Relaxed structures from a DFT study of an O vacancy near the interface of HfO2/SiO2 on Si(001)

They can include metastable forms and reference structures, such as a clean host or a free molecule. Learned potentials proposed many of the starting structures, and made any amorphous part.

A periodic cell (H4Hf33O129Si122, charge +2), relaxed in r2SCAN:
288
Lattice="10.8885 0 0 0 10.8885 0 1.0762 -0.3654 37.9438" pbc="T T T"
O 3.016 8.257 0.005
O 8.32 8.123 0.217
Si 9.458 9.28 0.216
Si 3.777 3.635 0.284
Si 2 7.031 0.347
Si 1.831 1.978 0.369
Si 4.12 9.401 0.385
Si 7.489 1.81 0.534
Si 7.209 6.965 0.453
Si 9.21 3.578 0.581
Si 0.243 8.161 1.533
Si 2.875 0.139 1.562
Si 5.599 2.762 1.63
Si 8.48 0.033 1.698
Si 2.987 5.398 1.709
Si 5.641 8.193 1.721
Si 0.177 2.795 1.819
Si 8.319 5.381 1.778
Si 1.544 9.585 2.925
Si 4.284 1.373 3.006
Si 9.781 6.807 2.975
Si 7.039 9.573 3.021
Si 9.817 1.315 3.131
Si 6.894 4.109 3.101
Si 1.537 4.184 3.112
Si 4.329 6.786 3.068
Si 2.912 8.209 4.338
Si 5.645 0.02 4.396
Si 2.925 2.745 4.398
Si 8.352 2.722 4.393
Si 8.403 8.173 4.365
Si 0.263 -0.038 4.467
Si 0.191 5.519 4.466
Si 5.634 5.471 4.512
Si 4.282 9.538 5.742
Si 1.596 1.375 5.782
Si 7 1.376 5.756
Si 4.255 4.095 5.795
Si 9.713 4.1 5.76
Si 7.047 6.838 5.78
Si 1.572 6.877 5.76
Si 9.743 9.511 5.77
Si 8.37 0.008 7.111
Si 0.202 2.737 7.133
Si 5.647 2.738 7.135
Si 2.909 5.49 7.131
Si 5.656 8.192 7.137
Si 2.949 0.018 7.158
Si 8.378 5.455 7.165
Si 0.207 8.179 7.164
Si 4.316 1.385 8.507
Si 9.714 1.37 8.476
Si 1.557 4.127 8.477
Si 6.995 4.091 8.499
Si 4.294 6.817 8.491
Si 9.74 6.818 8.521
Si 1.57 9.54 8.499
Si 7.026 9.553 8.489
Si 11.055 -0.011 9.845
Si 2.953 2.792 9.838
Si 5.692 0.031 9.874
Si 8.344 2.713 9.87
Si 5.644 5.452 9.879
Si 11.094 5.454 9.888
Si 2.949 8.189 9.87
Si 8.364 8.183 9.884
Si 1.566 1.387 11.076
Si 9.684 4.095 11.197
Si 1.582 6.827 11.219
Si 6.988 6.824 11.229
Si 4.356 9.539 11.2
Si 7.021 1.362 11.293
Si 4.312 4.107 11.278
Si 9.701 9.542 11.269
Si 2.967 0.093 12.43
Si 11.063 2.664 12.457
Si 2.959 5.521 12.621
Si 8.338 5.465 12.605
Si 11.104 8.176 12.597
Si 8.324 -0.038 12.715
Si 5.673 2.733 12.681
Si 5.681 8.189 12.657
Si 1.525 4.054 13.724
Si 1.668 9.604 13.754
Si 9.785 1.323 13.93
Si 9.735 6.818 13.949
Si 4.279 1.316 13.954
Si 7.009 4.121 14.045
Si 4.244 6.928 14.055
Si 6.999 9.489 14.176
Si 2.617 2.532 15.099
Si 10.943 5.19 15.114
Si 0.554 0.18 15.198
Si 8.727 2.958 15.227
Si 5.837 5.769 15.349
Si 3.271 8.78 15.258
Si 5.098 10.414 15.279
Si 8.246 7.849 15.498
O 1.558 1.396 15.604
O 9.846 4.08 15.671
O 7.059 6.767 15.752
H 0.852 5.817 16.187
O 3.041 3.353 16.42
O 8.177 2.171 16.532
O 11.198 10.233 16.575
H 5.386 -0.041 16.674
O 5.085 5.435 16.739
O 2.477 8.646 16.701
O 8.912 8.103 16.966
Si 1.277 9.357 17.577
O 6.469 3.571 17.831
Si 7.84 2.726 18.033
Si 2.577 3.39 17.985
O 10.021 5.912 17.971
O 1.053 3.986 18.075
Si 5.308 4.655 18.145
Si 9.779 7.496 18.226
O 11.219 8.236 18.238
O 9.213 3.48 18.491
O 2.671 1.894 18.553
O 3.821 4.215 18.646
Si 10.488 4.503 18.668
O 1.968 10.27 18.703
O 7.396 1.53 18.988
O 5.96 5.572 19.297
Si 2.071 0.773 19.547
O 8.988 7.735 19.634
O 0.57 1.293 19.892
O 6.661 10.079 19.981
O 10.716 4.769 20.224
Si 7.523 0.552 20.265
O 9.128 0.285 20.395
Si 6.394 5.199 20.823
O 2.946 0.595 20.877
Si 10.38 1.048 21.053
O 7.836 4.533 21.069
Si 9.195 8.004 21.235
Hf 5.995 8.819 21.333
O 5.286 4.166 21.436
O 6.394 6.677 21.507
O 10.379 8.962 21.552
O 7.09 1.208 21.662
O 3.255 5.764 21.659
Hf 9.713 4.476 21.85
O 10.025 2.434 21.889
O 4.144 8.238 21.861
O 9.319 6.594 22.082
O 1.548 7.703 22.143
O 7.863 8.594 22.061
O 2.858 3.148 22.168
Si 3.891 4.375 22.197
O 11.018 0.286 22.333
Si 3.013 7.194 22.364
O 5.376 10.3 22.583
Hf 3.159 1.044 22.803
O 11.295 4.826 23.143
Hf 0.69 9.24 23.115
Hf 7.583 6.658 23.344
O 2.578 9.964 23.283
Hf 6.579 0.859 23.552
O 4.909 1.977 23.593
O 1.586 1.819 23.726
O 6.472 5.025 23.817
O 3.84 4.613 23.852
O 8.862 4.875 23.944
Hf 10.432 1.545 23.96
O 8.408 1.997 24.008
O 3.347 7.221 24.039
O 5.877 7.635 24.03
Hf 4.43 9.208 24.133
Hf 1.846 3.835 24.173
Hf 10.432 6.041 24.736
O 11.463 7.835 24.652
O 10.636 10.608 24.731
O 8.735 7.465 24.792
O 6.218 10.155 24.895
O 3.714 0.347 25.049
Hf 7.502 3.619 25.013
Hf 5.039 5.937 24.982
O 10.999 3.083 25.254
O 1.381 5.488 25.466
O 6.584 1.68 25.555
Hf 4.544 2.214 25.728
O 2.715 3.017 25.896
O 5.587 4.024 25.928
Hf 2.154 7.326 26.003
O 3.715 8.781 26.03
O 6.7 6.28 26.32
O 3.759 6.034 26.505
O 8.602 9.775 26.522
O 9.788 5.997 26.608
Hf 6.82 -0.242 26.76
O 1.453 0.784 26.849
Hf 8.297 7.594 26.786
Hf 10.52 10.428 26.783
O 7.994 3.763 26.907
O 1.278 9.126 26.862
Hf 3.017 10.484 26.9
O 9.922 1.46 27.027
Hf 0.935 2.723 27.15
O 4.685 0.897 27.354
O 6.497 8.817 27.557
Hf 6.506 4.922 27.89
O 9.973 7.947 28.018
O 1.936 6.905 28.064
O 7.264 1.132 28.196
O 10.387 3.915 28.204
O 2.239 3.795 28.318
Hf 8.872 2.499 28.37
O 4.901 3.667 28.451
Hf 3.374 5.479 28.483
O 8.022 6.174 28.549
Hf 9.954 5.859 28.742
O 5.219 6.392 28.846
O 2.772 9.719 28.856
O 10.62 10.337 28.87
Hf 0.836 8.518 28.964
Hf 5.592 1.878 29.197
O 0.927 1.871 29.353
O 7.293 3.47 29.403
Hf 5.763 8.332 29.384
O 5.396 10.48 29.656
O 3.726 1.506 29.911
O 11.064 6.947 30.115
Hf 2.359 2.976 30.194
O 9.274 1.881 30.273
O 2.897 5.126 30.377
O 7.38 8.21 30.366
Hf 3.591 10.36 30.514
Hf 10.9 0.494 30.575
O 9.536 4.664 30.741
O 4.401 8.471 30.893
O 0.944 9.368 30.876
O 5.86 2.483 31.24
Hf 7.93 3.238 31.382
O 1.939 0.863 31.623
O 1.062 3.694 31.657
Si 7.71 8.41 31.932
Si 10.581 4.509 31.951
O 3.516 3.396 32.065
O 7.074 4.924 32.071
Hf 11.163 7.87 32.108
O 9.171 7.854 32.209
O 9.886 0.08 32.269
O 2.394 7.22 32.264
O 7.455 9.956 32.315
Hf 2.517 5.193 32.442
Si 4.835 2.6 32.502
O 7.824 1.713 32.65
O 11.234 5.821 32.62
O 3.219 9.843 32.71
O 6.502 7.591 32.754
Si 8.417 0.244 32.908
O 4.249 1.136 32.922
O 4.722 5.945 32.946
Hf 4.062 7.96 32.94
Si 2.741 0.474 33.003
O 9.769 3.595 33.064
Si 6.372 5.938 33.075
O 5.463 3.321 33.838
O 11.21 8.716 33.919
O 1.919 0.757 34.342
O 2.423 5.201 34.421
O 8.292 0.055 34.543
O 7.184 5.832 34.499
Si 9.982 3.442 34.71
O 3.424 7.627 34.824
O 11.503 2.883 35.08
O 3.49 2.539 35.282
O 8.796 2.516 35.274
Si 5.112 2.763 35.332
O 9.643 4.913 35.285
O 9.262 7.468 35.251
Si 10.762 8.137 35.335
Si 1.961 1.976 35.414
Si 8.488 6.058 35.441
Si 2.443 6.465 35.416
Si 7.825 1.237 35.527
O 6.21 1.555 35.505
O 11.833 7.001 35.764
O 10.793 9.237 36.584
O 5.303 3.673 36.682
O 1.979 1.401 36.941
O 2.881 5.889 36.893
O 8.149 0.78 37.049
O 7.865 5.99 36.955
H 5.826 9.556 37.089
H 10.748 3.658 37.198

A periodic cell (H4Hf33O129Si122, charge -1, net moment 1 μB), relaxed in r2SCAN:
288
Lattice="10.8885 0 0 0 10.8885 0 1.0762 -0.3654 37.9438" pbc="T T T"
O 8.418 8.171 0.173
Si 4.633 4.38 0.326
Si 9.584 9.386 0.271
Si 0.687 0.793 0.37
Si 2.021 7.052 0.39
Si 4.105 9.409 0.435
Si 7.29 7.046 0.48
Si 7.539 1.789 0.591
Si 9.22 3.548 0.62
Si 2.784 0.14 1.504
Si 0.267 8.168 1.556
Si 8.482 -0.003 1.744
Si 5.697 2.768 1.668
Si 3.035 5.417 1.7
Si 5.656 8.198 1.729
Si 0.133 2.602 1.781
Si 8.343 5.393 1.767
Si 4.253 1.36 2.932
Si 1.556 4.059 2.987
Si 9.818 6.785 2.985
Si 1.575 9.571 2.97
Si 4.339 6.803 3.103
Si 7.023 9.567 3.063
Si 9.742 1.314 3.228
Si 6.958 4.119 3.151
Si 5.614 0.027 4.371
Si 2.938 2.719 4.352
Si 0.237 5.435 4.384
Si 2.92 8.199 4.371
Si 8.417 8.153 4.358
Si 8.334 2.715 4.475
Si 5.646 5.47 4.511
Si 0.255 10.837 4.471
Si 1.571 6.818 5.74
Si 1.609 1.362 5.775
Si 6.961 1.353 5.786
Si 4.255 4.072 5.779
Si 9.75 4.091 5.774
Si 7.064 6.83 5.793
Si 4.288 9.541 5.762
Si 9.746 9.489 5.782
Si 8.366 -0.012 7.101
Si 0.224 2.72 7.127
Si 5.626 2.723 7.137
Si 2.916 5.465 7.114
Si 0.211 8.135 7.138
Si 5.67 8.187 7.13
Si 2.948 0.01 7.156
Si 8.399 5.446 7.156
Si 4.307 1.374 8.525
Si 9.72 1.352 8.466
Si 1.569 4.111 8.484
Si 7.001 4.074 8.489
Si 4.298 6.801 8.48
Si 9.747 6.803 8.531
Si 1.569 9.51 8.486
Si 7.034 9.542 8.499
Si 11.057 -0.034 9.82
Si 8.35 2.698 9.845
Si 2.953 2.779 9.84
Si 2.953 8.17 9.85
Si 5.695 0.019 9.864
Si 5.651 5.439 9.855
Si 11.101 5.436 9.879
Si 8.372 8.173 9.876
Si 1.56 1.369 11.072
Si 9.685 4.076 11.192
Si 1.587 6.814 11.217
Si 6.99 6.809 11.221
Si 4.354 9.529 11.195
Si 7.029 1.352 11.286
Si 4.32 4.099 11.273
Si 9.708 9.531 11.268
Si 2.967 0.078 12.405
Si 11.06 2.647 12.433
Si 2.966 5.508 12.608
Si 8.341 5.454 12.575
Si 5.68 8.176 12.631
Si 11.112 8.167 12.582
Si 8.331 -0.044 12.699
Si 5.68 2.722 12.66
Si 1.529 4.032 13.714
Si 1.669 9.601 13.756
Si 4.28 1.306 13.936
Si 9.786 1.319 13.935
Si 9.734 6.807 13.938
Si 7.015 4.115 14.034
Si 4.254 6.913 14.052
Si 7.002 9.476 14.159
Si 2.624 2.51 15.071
Si 10.938 5.174 15.078
Si 0.559 0.181 15.173
Si 8.73 2.964 15.195
Si 3.28 8.768 15.231
Si 5.095 10.394 15.248
Si 5.852 5.762 15.315
Si 8.24 7.84 15.463
O 1.57 1.385 15.63
O 9.847 4.077 15.698
O 7.061 6.758 15.786
H 0.841 5.8 16.163
O 3.054 3.329 16.414
O 8.177 2.187 16.529
O 11.198 10.247 16.58
H 5.368 -0.062 16.651
O 5.106 5.408 16.726
O 2.492 8.65 16.705
O 8.91 8.101 16.956
Si 1.284 9.36 17.546
O 6.47 3.555 17.907
Si 7.855 2.722 18.018
Si 2.587 3.383 17.959
O 10.025 5.917 17.998
O 1.063 3.977 18.09
Si 5.306 4.654 18.128
Si 9.783 7.509 18.196
O 11.223 8.246 18.241
O 9.218 3.475 18.52
O 2.678 1.9 18.577
O 3.82 4.214 18.646
Si 10.496 4.499 18.651
O 1.96 10.26 18.713
O 7.441 1.511 18.983
O 5.937 5.581 19.301
Si 2.065 0.766 19.533
O 9 7.749 19.631
O 0.564 1.29 19.899
O 6.661 10.081 19.994
O 10.721 4.756 20.225
Si 7.528 0.555 20.266
O 9.125 0.267 20.448
Si 6.38 5.198 20.813
O 2.928 0.594 20.885
Si 10.387 1.046 21.063
O 7.824 4.542 21.088
Si 9.194 8.002 21.225
Hf 5.992 8.811 21.324
O 5.277 4.166 21.446
O 6.377 6.672 21.514
O 10.363 8.964 21.59
O 7.074 1.219 21.659
O 3.246 5.769 21.669
Hf 9.714 4.477 21.832
O 10.026 2.43 21.906
O 4.138 8.243 21.878
O 9.318 6.592 22.081
O 7.855 8.581 22.058
O 2.844 3.154 22.176
Si 3.881 4.377 22.2
O 1.541 7.705 22.158
O 11.039 0.292 22.344
Si 3.007 7.197 22.374
O 5.385 10.29 22.585
Hf 3.143 1.046 22.798
Hf 0.685 9.245 23.131
O 11.286 4.825 23.152
Hf 7.579 6.65 23.336
O 2.577 9.965 23.294
Hf 6.572 0.862 23.547
O 4.899 1.973 23.59
O 1.583 1.823 23.741
O 6.464 5.023 23.82
O 3.832 4.615 23.856
Hf 10.428 1.551 23.967
O 8.402 1.996 24.012
O 8.854 4.879 23.955
O 3.342 7.222 24.049
O 5.874 7.632 24.038
Hf 4.431 9.209 24.135
Hf 1.838 3.838 24.183
Hf 10.423 6.045 24.741
O 11.457 7.839 24.666
O 10.623 10.611 24.736
O 8.724 7.467 24.79
O 6.213 10.161 24.901
Hf 7.496 3.621 25.017
Hf 5.034 5.937 24.987
O 3.71 0.348 25.057
O 10.993 3.084 25.264
O 1.374 5.492 25.473
O 6.576 1.685 25.553
Hf 4.537 2.21 25.732
O 2.712 3.02 25.905
O 5.581 4.024 25.926
Hf 2.153 7.327 26.018
O 3.71 8.784 26.035
O 6.693 6.284 26.321
O 3.756 6.032 26.511
O 8.591 9.784 26.528
O 9.781 6.007 26.611
Hf 6.805 -0.231 26.77
O 1.446 0.784 26.841
Hf 8.29 7.601 26.788
Hf 10.511 10.431 26.796
O 7.989 3.772 26.908
O 1.273 9.129 26.87
Hf 3.009 10.484 26.91
O 9.913 1.464 27.036
Hf 0.932 2.724 27.17
O 4.688 0.893 27.352
O 6.484 8.825 27.557
Hf 6.503 4.928 27.894
O 9.963 7.958 28.02
O 1.951 6.92 28.075
O 7.26 1.149 28.196
O 10.382 3.928 28.198
O 2.234 3.804 28.322
Hf 8.87 2.508 28.387
O 4.902 3.677 28.444
Hf 3.374 5.48 28.505
O 8.01 6.192 28.547
Hf 9.943 5.864 28.759
O 5.22 6.397 28.85
O 2.761 9.741 28.869
O 10.609 10.345 28.87
Hf 0.824 8.521 28.981
Hf 5.596 1.899 29.219
O 0.913 1.879 29.329
O 7.29 3.484 29.409
Hf 5.761 8.339 29.394
O 5.413 10.503 29.66
O 3.723 1.525 29.883
O 11.071 6.936 30.101
Hf 2.343 2.976 30.207
O 9.275 1.898 30.273
O 2.909 5.106 30.387
O 7.377 8.224 30.367
Hf 3.608 10.38 30.52
Hf 10.89 0.5 30.584
O 9.522 4.691 30.721
O 4.394 8.484 30.878
O 0.894 9.368 30.881
O 5.828 2.533 31.249
Hf 7.916 3.258 31.413
O 1.938 0.865 31.565
O 1.028 3.692 31.643
Si 10.555 4.518 31.946
Si 7.707 8.409 31.941
O 3.472 3.374 32.089
O 7.054 4.933 32.091
O 2.385 7.211 32.247
O 9.167 7.838 32.184
Hf 11.16 7.878 32.152
O 9.87 0.111 32.27
O 7.463 9.953 32.323
Si 4.809 2.601 32.532
Hf 2.494 5.185 32.479
O 7.783 1.703 32.61
O 11.224 5.818 32.617
O 6.489 7.597 32.745
O 3.177 9.839 32.675
O 4.245 1.1 32.848
Si 8.401 0.255 32.931
O 4.712 5.952 32.947
Si 2.722 0.481 32.968
O 9.707 3.612 33.032
Hf 4.037 7.958 32.963
Si 6.361 5.95 33.105
O 5.387 3.288 33.887
O 11.196 8.748 33.911
O 1.876 0.813 34.252
O 2.435 5.218 34.428
O 8.265 0.086 34.55
O 7.166 5.861 34.515
Si 9.946 3.462 34.709
O 3.397 7.636 34.806
O 11.476 2.918 34.998
O 8.741 2.542 35.229
O 9.621 4.946 35.239
O 9.25 7.506 35.176
Si 1.886 1.948 35.432
O 3.45 2.474 35.395
Si 5.069 2.746 35.422
Si 10.742 8.178 35.357
O 6.184 1.544 35.536
Si 8.487 6.106 35.458
Si 2.423 6.475 35.454
Si 7.805 1.25 35.578
O 11.8 7 35.696
O 10.803 9.268 36.563
O 5.353 3.742 36.66
O 1.685 1.246 36.832
O 2.852 5.919 36.91
O 7.906 6.07 36.961
O 8.177 0.804 37.066
H 10.72 3.584 37.202
H 5.852 9.573 37.155
O 4.131 7.873 37.892

A periodic cell (H4Hf33O129Si122, charge -1, net moment 1 μB), relaxed in r2SCAN:
288
Lattice="10.8885 0 0 0 10.8885 0 1.0762 -0.3654 37.9438" pbc="T T T"
O 8.318 8.107 0.149
Si 3.767 3.62 0.338
Si 9.453 9.271 0.261
Si 1.844 1.979 0.413
Si 1.999 7.039 0.402
Si 4.109 9.39 0.43
Si 7.205 6.97 0.491
Si 7.481 1.807 0.589
Si 9.19 3.561 0.622
Si 0.236 8.16 1.547
Si 2.871 0.134 1.585
Si 8.477 0.022 1.711
Si 5.591 2.755 1.65
Si 2.981 5.397 1.724
Si 5.638 8.185 1.745
Si 0.176 2.788 1.834
Si 8.305 5.383 1.792
Si 4.278 1.369 3.034
Si 9.773 6.803 3.003
Si 1.539 9.582 2.957
Si 6.888 4.105 3.128
Si 1.531 4.18 3.137
Si 4.327 6.776 3.102
Si 7.038 9.567 3.053
Si 9.815 1.307 3.155
Si 2.908 8.201 4.336
Si 5.645 0.011 4.405
Si 2.919 2.746 4.395
Si 8.346 2.714 4.384
Si 8.402 8.168 4.371
Si 0.261 -0.04 4.479
Si 0.185 5.519 4.472
Si 5.636 5.471 4.527
Si 1.601 1.377 5.796
Si 7.002 1.375 5.768
Si 4.249 4.087 5.808
Si 9.703 4.092 5.768
Si 7.05 6.84 5.801
Si 1.57 6.878 5.773
Si 4.276 9.529 5.756
Si 9.739 9.506 5.786
Si 2.949 0.016 7.149
Si 8.368 0.007 7.1
Si 5.647 2.734 7.123
Si 11.088 2.736 7.119
Si 2.906 5.49 7.119
Si 5.654 8.191 7.13
Si 8.379 5.452 7.157
Si 0.208 8.175 7.158
Si 4.316 1.383 8.507
Si 9.712 1.37 8.473
Si 1.554 4.128 8.473
Si 6.994 4.087 8.497
Si 4.287 6.816 8.49
Si 9.74 6.815 8.524
Si 1.569 9.537 8.501
Si 7.026 9.555 8.488
Si 11.055 -0.009 9.822
Si 8.344 2.715 9.844
Si 2.951 2.793 9.81
Si 5.693 0.03 9.855
Si 5.641 5.451 9.854
Si 11.094 5.452 9.871
Si 2.949 8.187 9.851
Si 8.365 8.186 9.86
Si 1.563 1.393 11.062
Si 9.682 4.092 11.187
Si 1.581 6.828 11.211
Si 6.987 6.824 11.21
Si 4.354 9.542 11.192
Si 7.025 1.365 11.279
Si 4.309 4.109 11.261
Si 9.701 9.545 11.256
Si 2.966 0.096 12.387
Si 11.061 2.665 12.419
Si 5.671 2.736 12.643
Si 2.961 5.52 12.595
Si 8.338 5.471 12.559
Si 5.679 8.187 12.62
Si 11.105 8.184 12.568
Si 8.328 -0.032 12.686
Si 1.524 4.048 13.706
Si 1.666 9.618 13.737
Si 4.274 1.321 13.922
Si 9.785 1.335 13.918
Si 9.728 6.824 13.925
Si 7.011 4.13 14.013
Si 4.25 6.926 14.04
Si 7 9.488 14.147
Si 2.619 2.523 15.056
Si 10.931 5.19 15.062
Si 0.557 0.196 15.155
Si 8.726 2.982 15.173
Si 3.276 8.782 15.208
Si 5.089 10.407 15.227
Si 5.85 5.772 15.299
Si 8.235 7.852 15.451
O 1.566 1.399 15.621
O 9.839 4.094 15.689
O 7.056 6.77 15.775
H 0.829 5.816 16.151
O 3.056 3.337 16.404
O 8.167 2.208 16.51
H 5.361 -0.051 16.631
O 11.194 10.26 16.564
O 5.12 5.403 16.717
O 2.487 8.659 16.686
O 8.902 8.107 16.951
Si 1.281 9.371 17.525
Si 2.587 3.393 17.946
O 6.464 3.546 17.931
Si 7.858 2.724 18.005
O 10.025 5.927 18
O 1.063 3.986 18.081
Si 5.306 4.656 18.122
Si 9.782 7.52 18.186
O 11.22 8.261 18.23
O 9.218 3.482 18.512
O 2.677 1.913 18.573
O 3.817 4.225 18.639
Si 10.496 4.505 18.639
O 1.959 10.269 18.697
O 7.47 1.499 18.966
O 5.935 5.587 19.298
Si 2.064 0.772 19.517
O 9.006 7.757 19.63
O 11.451 1.292 19.893
O 6.668 10.083 19.992
O 10.721 4.752 20.217
Si 7.535 0.557 20.258
O 9.128 0.261 20.466
Si 6.382 5.197 20.805
O 2.926 0.598 20.873
Si 10.394 1.044 21.062
O 7.827 4.544 21.089
Si 9.197 8.001 21.223
Hf 5.999 8.807 21.313
O 5.282 4.164 21.445
O 6.377 6.668 21.516
O 7.07 1.229 21.646
O 10.362 8.964 21.604
O 3.252 5.77 21.671
Hf 9.72 4.477 21.822
O 10.033 2.428 21.908
O 4.147 8.243 21.893
O 9.322 6.591 22.08
O 7.855 8.577 22.056
O 2.846 3.157 22.174
Si 3.887 4.377 22.198
O 1.549 7.707 22.16
O 11.056 0.294 22.342
Si 3.013 7.196 22.378
O 5.397 10.285 22.579
Hf 3.143 1.046 22.782
Hf 0.693 9.246 23.132
O 11.29 4.823 23.151
Hf 7.582 6.643 23.332
O 2.587 9.968 23.293
Hf 6.577 0.862 23.533
O 4.898 1.965 23.583
O 1.592 1.824 23.743
O 6.469 5.016 23.828
O 3.839 4.611 23.857
Hf 10.436 1.552 23.962
O 8.409 1.991 24.011
O 8.858 4.875 23.957
O 5.88 7.623 24.047
O 3.346 7.218 24.053
Hf 4.441 9.205 24.13
Hf 1.844 3.839 24.18
Hf 10.427 6.043 24.737
O 11.46 7.84 24.668
O 10.634 10.614 24.739
O 8.726 7.461 24.791
O 6.224 10.158 24.893
Hf 7.503 3.617 25.019
Hf 5.041 5.933 24.992
O 3.72 0.343 25.066
O 10.999 3.081 25.265
O 6.579 1.683 25.546
O 1.378 5.491 25.471
Hf 4.539 2.206 25.722
O 2.716 3.021 25.905
O 5.586 4.019 25.938
Hf 2.157 7.326 26.015
O 3.717 8.781 26.035
O 6.698 6.282 26.333
O 3.758 6.031 26.513
O 8.604 9.778 26.526
O 9.788 6.005 26.612
Hf 6.822 -0.232 26.758
Hf 8.299 7.594 26.789
Hf 10.524 10.428 26.796
O 1.458 0.783 26.853
O 7.995 3.767 26.911
O 1.284 9.129 26.873
Hf 3.023 10.481 26.913
O 9.925 1.46 27.041
Hf 0.941 2.723 27.167
O 4.691 0.903 27.358
O 6.489 8.835 27.562
Hf 6.51 4.925 27.903
O 9.974 7.955 28.022
O 1.949 6.915 28.074
O 7.265 1.143 28.194
O 10.39 3.923 28.203
O 2.241 3.802 28.323
Hf 8.877 2.505 28.386
O 4.905 3.684 28.469
Hf 3.382 5.482 28.503
O 8.025 6.183 28.554
Hf 9.957 5.863 28.759
O 5.225 6.404 28.853
O 2.777 9.733 28.875
O 10.623 10.342 28.877
Hf 0.837 8.52 28.983
Hf 5.596 1.886 29.215
O 0.928 1.878 29.35
O 7.302 3.479 29.41
Hf 5.757 8.348 29.396
O 5.407 10.507 29.675
O 3.722 1.521 29.901
O 11.073 6.944 30.112
Hf 2.355 2.987 30.209
O 9.283 1.889 30.275
O 2.897 5.126 30.384
O 7.374 8.218 30.369
Hf 3.601 10.38 30.538
Hf 10.903 0.498 30.59
O 9.543 4.675 30.737
O 4.401 8.489 30.896
O 0.927 9.37 30.888
O 5.853 2.504 31.242
Hf 7.932 3.251 31.407
O 1.936 0.867 31.618
O 1.055 3.694 31.664
Si 7.71 8.406 31.94
Si 10.577 4.514 31.962
O 3.512 3.397 32.068
O 7.066 4.936 32.067
O 9.173 7.842 32.185
Hf 11.166 7.879 32.152
O 9.882 0.091 32.27
O 2.396 7.222 32.264
O 7.465 9.952 32.32
Si 4.833 2.605 32.518
Hf 2.518 5.195 32.477
O 7.813 1.702 32.621
O 11.236 5.825 32.623
O 3.2 9.844 32.707
O 6.501 7.592 32.755
Si 8.414 0.245 32.929
O 4.247 1.12 32.872
O 4.72 5.951 32.945
Si 2.731 0.48 33.013
Hf 4.053 7.962 32.974
O 9.747 3.603 33.057
Si 6.371 5.939 33.094
O 5.463 3.318 33.844
O 11.177 8.736 33.928
O 1.905 0.761 34.337
O 2.436 5.217 34.43
O 8.284 0.065 34.549
O 7.178 5.832 34.504
Si 9.972 3.445 34.728
O 3.409 7.63 34.819
O 11.5 2.885 35.046
O 3.482 2.537 35.215
O 8.774 2.515 35.239
O 9.243 7.473 35.221
O 9.631 4.923 35.267
Si 1.958 1.978 35.435
Si 5.103 2.76 35.359
Si 10.736 8.153 35.367
O 6.199 1.543 35.477
Si 8.476 6.066 35.477
Si 2.432 6.47 35.459
Si 7.815 1.236 35.565
O 11.807 6.992 35.709
O 10.795 9.235 36.599
O 5.28 3.658 36.693
O 1.997 1.411 36.939
O 2.855 5.909 36.915
O 7.852 5.994 36.967
O 8.148 0.795 37.065
H 5.826 9.552 37.135
H 10.692 3.614 37.211
O 4.093 7.884 37.92
